Relaxed structures from a DFT study of SiHMe3 adsorbed on bare amorphous InGaZnO4

They can include metastable forms and reference structures, such as a clean host or a free molecule. Learned potentials proposed many of the starting structures, and made any amorphous part.

A slab (C3Ga12H16In12O51SiZn12), relaxed in r2SCAN+rVV10 with the first 49 atoms held:
107
Lattice="10.829 0 0 0.3179 10.7511 0 0 0 32" pbc="T T F"
H 6.159 1.301 5.038
H 9.985 6.903 5
O 6.706 1.677 5.732
H 1.831 8.44 5.737
O 10.09 6.826 5.95
H 6.772 5.285 6.134
O 8.868 9.608 6.05
O 2.513 8.651 6.381
H 3.297 10.146 6.561
Zn 3.717 7.121 6.902
Zn 6.086 3.032 7.03
O 6.423 4.947 6.963
O 2.601 5.678 7.016
In 7.698 0.346 7.124
Zn 0.766 6.134 7.088
Ga 9.493 8.29 7.071
O 3.888 10.652 7.162
O 5.386 7.717 7.442
O 4.489 2.702 8.114
O 0.259 7.92 8.051
O 1.716 3.176 8.243
Zn 1.709 9.127 8.236
Ga 4.83 9.322 8.173
O 7.258 2.042 8.269
In 2.622 1.39 8.402
H 9.552 5.044 8.396
O 10.501 5.272 8.447
O 8.415 7.617 8.45
O 6.345 10.305 8.376
In 3.377 4.463 8.578
In 6.727 6.307 8.645
O 9.246 10.389 8.787
O 0.994 0.127 8.881
O 3.435 8.629 9.243
In 5.629 1.426 9.6
O 8.09 4.944 9.619
O 4.987 5.459 9.582
Ga 10.218 0.599 9.681
O 9.913 2.411 9.734
Zn 8.079 2.971 9.749
In 10.23 7.105 9.838
In 7.68 9.351 9.783
In 0.573 3.853 9.89
O 3.678 0.929 10.12
O 2.184 5.177 10.183
Zn 4.381 7.154 10.381
O 6.287 7.765 10.385
O 6.467 2.804 10.964
Zn 2.419 8.977 10.968
O 6.562 0.066 11.003
O 0.61 8.419 10.977
O 10.433 5.528 11.192
O 8.829 8.293 11.183
Zn 5.691 4.551 11.288
O 1.505 2.467 11.429
Ga 8.696 5.004 11.418
O 9.985 0.289 11.521
Ga 2.93 1.264 11.798
O 3.235 7.312 11.918
Ga 7.116 7.511 12.118
Ga 10.21 9.255 12.072
In 2.368 5.391 12.226
O 7.147 5.658 12.159
O 9.027 3.424 12.297
O 2.874 10.258 12.291
In 10.65 2.019 12.629
O 4.257 4.562 12.603
In 6.417 1.166 12.681
O 4.362 1.676 12.898
O 5.792 8.389 13.246
Zn 3.898 8.478 13.356
O 8.353 7.802 13.555
Ga 4.702 3.28 13.848
O 1.22 4.726 13.826
O 10.691 9.581 13.842
O 6.542 2.889 13.938
O 1.363 1.49 14.029
Ga 8.28 3.389 14.02
Zn 1.876 10.397 14
O 7.502 10.628 14.22
O 9.382 1.944 14.36
Ga 7.055 8.885 14.517
Zn 9.057 0.103 14.663
O 2.514 8.722 14.668
Zn 0.808 8.048 14.794
O 8.852 4.942 14.856
Ga 8.592 6.805 15.102
In 1.956 3.08 15.206
Ga 10.747 5.039 15.171
O 3.907 3.318 15.437
O 10.446 6.845 15.498
O 7.424 7.876 16
H 9.756 10.357 16.285
O 0.487 3.836 16.357
H 7.027 1.3 16.682
H 8.326 2.494 16.889
C 7.841 1.622 17.335
Si 9.107 0.298 17.642
H 0.149 1.883 17.574
H 0.715 0.277 18.128
H 7.996 9.103 18.125
C 10.734 1.007 18.184
H 7.402 1.937 18.285
C 8.809 9.615 18.644
H 9.604 8.885 18.813
H 10.665 1.344 19.222
H 8.452 9.956 19.619

A slab (C3Ga12H16In12O51SiZn12), relaxed in r2SCAN+rVV10 with the first 49 atoms held:
107
Lattice="10.829 0 0 0.3179 10.7511 0 0 0 32" pbc="T T F"
H 6.159 1.301 5.038
H 9.985 6.903 5
O 6.706 1.677 5.732
H 1.831 8.44 5.737
O 10.09 6.826 5.95
H 6.772 5.285 6.134
O 8.868 9.608 6.05
O 2.513 8.651 6.381
H 3.297 10.146 6.561
Zn 3.717 7.121 6.902
Zn 6.086 3.032 7.03
O 6.423 4.947 6.963
O 2.601 5.678 7.016
In 7.698 0.346 7.124
Zn 0.766 6.134 7.088
Ga 9.493 8.29 7.071
O 3.888 10.652 7.162
O 5.386 7.717 7.442
O 4.489 2.702 8.114
O 0.259 7.92 8.051
O 1.716 3.176 8.243
Zn 1.709 9.127 8.236
Ga 4.83 9.322 8.173
O 7.258 2.042 8.269
In 2.622 1.39 8.402
H 9.552 5.044 8.396
O 10.501 5.272 8.447
O 8.415 7.617 8.45
O 6.345 10.305 8.376
In 3.377 4.463 8.578
In 6.727 6.307 8.645
O 9.246 10.389 8.787
O 0.994 0.127 8.881
O 3.435 8.629 9.243
In 5.629 1.426 9.6
O 8.09 4.944 9.619
O 4.987 5.459 9.582
Ga 10.218 0.599 9.681
O 9.913 2.411 9.734
Zn 8.079 2.971 9.749
In 10.23 7.105 9.838
In 7.68 9.351 9.783
In 0.573 3.853 9.89
O 3.678 0.929 10.12
O 2.184 5.177 10.183
Zn 4.381 7.154 10.381
O 6.287 7.765 10.385
O 6.467 2.804 10.964
Zn 2.419 8.977 10.968
O 6.561 0.068 11.001
O 0.61 8.423 10.97
O 10.433 5.526 11.191
O 8.83 8.292 11.182
Zn 5.691 4.552 11.29
O 1.502 2.468 11.437
Ga 8.697 4.999 11.42
O 9.982 0.294 11.523
Ga 2.929 1.267 11.796
O 3.232 7.312 11.918
Ga 7.116 7.508 12.116
Ga 10.211 9.258 12.066
In 2.369 5.39 12.226
O 7.15 5.656 12.16
O 9.029 3.42 12.307
O 2.87 10.262 12.29
In 10.649 2.017 12.642
O 4.258 4.564 12.606
In 6.416 1.174 12.675
O 4.36 1.679 12.898
O 5.787 8.38 13.244
Zn 3.894 8.473 13.358
O 8.351 7.804 13.554
O 1.218 4.733 13.827
O 10.697 9.585 13.834
O 6.541 2.893 13.944
Ga 4.699 3.28 13.852
O 1.355 1.495 14.047
Ga 8.281 3.392 14.03
Zn 1.881 10.402 14.003
O 7.497 10.627 14.195
O 9.374 1.942 14.384
Ga 7.05 8.888 14.509
Zn 9.049 0.096 14.65
O 2.515 8.726 14.672
Zn 0.804 8.06 14.797
O 8.853 4.951 14.855
Ga 8.587 6.812 15.104
In 1.952 3.09 15.218
Ga 10.748 5.057 15.171
O 3.905 3.319 15.441
O 10.44 6.861 15.503
O 7.418 7.887 15.998
H 9.674 10.204 16.237
O 0.494 3.869 16.366
H 7.444 1.758 16.691
H 6.564 0.288 17.116
C 7.37 0.954 17.426
H 10.471 2 17.389
Si 8.975 0.039 17.627
H 0.519 0.587 18.02
C 10.405 1.138 18.06
H 8.357 8.611 18.23
H 7.083 1.405 18.381
C 9.142 9.247 18.645
H 10.076 8.681 18.654
H 10.294 1.52 19.079
H 8.89 9.494 19.68

A slab (C3Ga12H16In12O51SiZn12), relaxed in r2SCAN+rVV10 with the first 49 atoms held:
107
Lattice="10.829 0 0 0.3179 10.7511 0 0 0 32" pbc="T T F"
H 6.159 1.301 5.038
H 9.985 6.903 5
O 6.706 1.677 5.732
H 1.831 8.44 5.737
O 10.09 6.826 5.95
H 6.772 5.285 6.134
O 8.868 9.608 6.05
O 2.513 8.651 6.381
H 3.297 10.146 6.561
Zn 3.717 7.121 6.902
Zn 6.086 3.032 7.03
O 6.423 4.947 6.963
O 2.601 5.678 7.016
In 7.698 0.346 7.124
Zn 0.766 6.134 7.088
Ga 9.493 8.29 7.071
O 3.888 10.652 7.162
O 5.386 7.717 7.442
O 4.489 2.702 8.114
O 0.259 7.92 8.051
O 1.716 3.176 8.243
Zn 1.709 9.127 8.236
Ga 4.83 9.322 8.173
O 7.258 2.042 8.269
In 2.622 1.39 8.402
H 9.552 5.044 8.396
O 10.501 5.272 8.447
O 8.415 7.617 8.45
O 6.345 10.305 8.376
In 3.377 4.463 8.578
In 6.727 6.307 8.645
O 9.246 10.389 8.787
O 0.994 0.127 8.881
O 3.435 8.629 9.243
In 5.629 1.426 9.6
O 8.09 4.944 9.619
O 4.987 5.459 9.582
Ga 10.218 0.599 9.681
O 9.913 2.411 9.734
Zn 8.079 2.971 9.749
In 10.23 7.105 9.838
In 7.68 9.351 9.783
In 0.573 3.853 9.89
O 3.678 0.929 10.12
O 2.184 5.177 10.183
Zn 4.381 7.154 10.381
O 6.287 7.765 10.385
O 6.467 2.804 10.964
Zn 2.419 8.977 10.968
O 6.562 0.066 11.003
O 0.61 8.416 10.983
O 10.434 5.528 11.192
O 8.829 8.293 11.183
Zn 5.691 4.551 11.289
O 1.505 2.467 11.428
Ga 8.696 5.006 11.417
O 9.986 0.287 11.521
Ga 2.929 1.264 11.798
O 3.235 7.312 11.918
Ga 7.115 7.511 12.117
Ga 10.208 9.254 12.076
In 2.367 5.393 12.226
O 7.147 5.659 12.159
O 9.025 3.425 12.293
O 2.874 10.258 12.291
In 10.649 2.018 12.626
O 4.256 4.563 12.602
In 6.416 1.165 12.681
O 4.361 1.676 12.897
O 5.791 8.39 13.245
Zn 3.897 8.478 13.355
O 8.354 7.804 13.554
Ga 4.7 3.28 13.847
O 1.22 4.727 13.828
O 10.687 9.583 13.849
O 6.54 2.89 13.936
O 1.363 1.489 14.026
Ga 8.279 3.389 14.016
Zn 1.875 10.396 13.999
O 7.5 10.629 14.221
O 9.382 1.945 14.352
Ga 7.054 8.886 14.516
Zn 9.056 0.106 14.669
O 2.513 8.721 14.667
Zn 0.807 8.047 14.796
O 8.851 4.942 14.854
Ga 8.591 6.804 15.1
In 1.955 3.079 15.204
Ga 10.745 5.037 15.172
O 3.905 3.317 15.437
O 10.444 6.843 15.498
O 7.42 7.873 15.997
H 9.714 10.431 16.323
O 0.482 3.83 16.355
H 7.037 1.495 16.503
H 8.359 2.638 16.836
C 7.802 1.783 17.227
Si 8.988 0.412 17.64
H 0.099 1.912 17.671
H 7.78 9.27 18.049
H 7.29 2.108 18.137
H 0.546 0.306 18.322
C 10.597 1.071 18.288
C 8.557 9.78 18.623
H 9.31 9.035 18.888
H 10.458 1.447 19.305
H 8.122 10.165 19.549

A slab (C3Ga12H16In12O51SiZn12), relaxed in r2SCAN+rVV10 with the first 49 atoms held:
107
Lattice="10.829 0 0 0.3179 10.7511 0 0 0 32" pbc="T T F"
H 6.159 1.301 5.038
H 9.985 6.903 5
O 6.706 1.677 5.732
H 1.831 8.44 5.737
O 10.09 6.826 5.95
H 6.772 5.285 6.134
O 8.868 9.608 6.05
O 2.513 8.651 6.381
H 3.297 10.146 6.561
Zn 3.717 7.121 6.902
Zn 6.086 3.032 7.03
O 6.423 4.947 6.963
O 2.601 5.678 7.016
In 7.698 0.346 7.124
Zn 0.766 6.134 7.088
Ga 9.493 8.29 7.071
O 3.888 10.652 7.162
O 5.386 7.717 7.442
O 4.489 2.702 8.114
O 0.259 7.92 8.051
O 1.716 3.176 8.243
Zn 1.709 9.127 8.236
Ga 4.83 9.322 8.173
O 7.258 2.042 8.269
In 2.622 1.39 8.402
H 9.552 5.044 8.396
O 10.501 5.272 8.447
O 8.415 7.617 8.45
O 6.345 10.305 8.376
In 3.377 4.463 8.578
In 6.727 6.307 8.645
O 9.246 10.389 8.787
O 0.994 0.127 8.881
O 3.435 8.629 9.243
In 5.629 1.426 9.6
O 8.09 4.944 9.619
O 4.987 5.459 9.582
Ga 10.218 0.599 9.681
O 9.913 2.411 9.734
Zn 8.079 2.971 9.749
In 10.23 7.105 9.838
In 7.68 9.351 9.783
In 0.573 3.853 9.89
O 3.678 0.929 10.12
O 2.184 5.177 10.183
Zn 4.381 7.154 10.381
O 6.287 7.765 10.385
O 6.467 2.804 10.964
Zn 2.419 8.977 10.968
O 6.563 0.089 11.007
O 0.621 8.322 11.099
O 10.388 5.438 11.21
O 8.819 8.252 11.163
Zn 5.65 4.573 11.3
O 9.95 0.206 11.504
Ga 8.645 4.952 11.465
O 1.566 2.527 11.589
Ga 2.986 1.279 11.764
O 3.31 7.403 11.97
Ga 7.122 7.533 12.123
In 2.345 5.523 12.204
O 7.123 5.665 12.21
Ga 10.161 9.158 12.152
In 10.519 2.053 12.331
O 2.786 10.337 12.289
In 6.47 1.315 12.63
O 8.93 3.405 12.629
O 4.184 4.585 12.591
O 4.36 1.667 12.932
O 5.894 8.574 13.249
Zn 3.979 8.617 13.387
O 8.425 7.885 13.532
O 1.155 4.803 13.815
Ga 4.56 3.31 13.853
O 10.672 9.556 13.913
Zn 1.717 10.45 13.882
O 7.522 0.109 14.047
O 6.392 3.043 13.986
O 0.422 1.374 14.261
Ga 8.057 3.642 14.281
Ga 7.235 9.16 14.402
Zn 9.365 0.458 14.57
O 2.607 8.92 14.706
In 1.706 2.956 14.843
Zn 0.967 8.136 14.906
O 8.78 5.208 14.958
Ga 10.677 5.232 15.026
Ga 8.674 7.105 15.197
O 3.588 3.26 15.361
O 8.771 2.331 15.474
O 10.536 6.971 15.593
O 7.603 8.32 15.998
H 6.011 0.844 16.116
H 10.305 3.239 16.204
O 0.263 3.819 16.201
H 5.707 2.455 16.749
H 9.008 10.133 16.73
C 6.286 1.542 16.907
Si 8.116 1.838 16.95
H 10.128 0.363 17.195
C 9.044 0.246 17.312
H 5.972 1.111 17.862
H 8.106 4.105 17.938
C 8.513 3.133 18.23
H 9.584 3.259 18.401
H 9.198 10.699 18.353
H 8.052 2.863 19.184
